Relaxed structures: In0.5Ga0.5As/In0.8125Ga0.1875As0.375P0.625 on InP(001)

Each layer is strained to the substrate's lattice, and an alloy is one quasirandom cell.

A superlattice of the two layers (As35Ga16In32P13), relaxed in r2SCAN:
96
Lattice="8.3226 0 0 0 8.3226 0 0 0 35.1429" pbc="T T T"
Ga 4.218 0.009 0.701
Ga 4.21 4.149 0.689
Ga 8.274 4.2 0.7
In 8.281 8.289 0.762
As 2.085 4.187 1.975
As 6.235 4.232 2.118
As 2.21 8.316 2.1
As 6.12 8.243 2.242
In 2.128 2.132 3.598
In 2.13 6.207 3.625
Ga 6.19 6.197 3.602
In 6.207 2.118 3.669
As 8.21 6.241 4.994
As 0.025 2.076 5.135
As 4.275 6.136 5.139
As 4.148 2.194 5.26
In 8.29 4.204 6.629
In 4.197 8.29 6.647
In 8.281 8.275 6.636
Ga 4.202 4.204 6.651
As 2.186 4.274 8.041
As 6.143 4.168 8.155
As 2.076 8.212 8.157
As 6.241 0.008 8.271
In 2.115 2.117 9.543
Ga 2.119 6.204 9.541
Ga 6.203 2.124 9.57
Ga 6.21 6.213 9.557
As 0.008 6.135 10.845
As 8.221 2.197 10.948
As 4.16 6.24 10.96
As 4.26 2.082 11.066
Ga 8.291 4.202 12.35
In 8.3 8.294 12.335
Ga 4.185 4.196 12.368
Ga 4.194 8.287 12.375
As 2.074 4.156 13.67
As 2.176 0.014 13.755
As 6.242 4.274 13.753
As 6.157 8.213 13.838
In 6.218 2.107 15.236
In 2.106 2.112 15.311
In 2.093 6.22 15.27
Ga 6.224 6.218 15.262
As 4.268 6.202 16.733
As 8.212 6.237 16.697
As 8.286 2.086 16.804
As 4.202 2.115 16.866
In 8.237 4.193 18.333
In 4.248 8.276 18.317
In 8.235 8.291 18.317
In 4.247 4.206 18.415
As 2.081 0.001 19.762
As 2.052 4.155 19.828
P 6.241 8.224 19.899
P 6.274 4.261 19.959
In 6.23 2.058 21.305
In 2.05 6.266 21.331
Ga 6.262 6.267 21.273
In 2.085 2.05 21.376
As 4.267 6.241 22.697
P 4.185 2.079 22.799
As 8.21 6.34 22.797
As 8.287 1.975 22.915
In 4.193 0.008 24.256
In 4.202 4.15 24.26
In 8.284 4.196 24.307
Ga 8.275 8.28 24.316
P 1.985 8.319 25.592
P 2.094 4.149 25.688
P 6.322 8.233 25.701
P 6.228 4.25 25.795
In 2.052 2.047 27.137
In 6.263 2.055 27.116
In 2.107 6.262 27.087
Ga 6.221 6.264 27.07
P 4.279 6.278 28.442
As 8.216 6.245 28.508
P 4.181 2.048 28.557
P 8.295 2.072 28.622
In 4.243 4.198 29.927
In 4.244 8.286 30.014
In 8.243 0.005 30.088
In 8.243 4.151 30.072
As 2.105 0.01 31.509
As 2.13 4.15 31.452
P 6.188 4.246 31.573
P 6.217 8.233 31.628
Ga 6.207 6.22 32.931
In 6.174 2.098 32.985
In 2.102 6.221 33.006
In 2.165 2.101 33.069
As 8.202 6.159 34.376
As 8.298 2.17 34.492
As 4.273 6.241 34.467
P 4.206 2.078 34.597
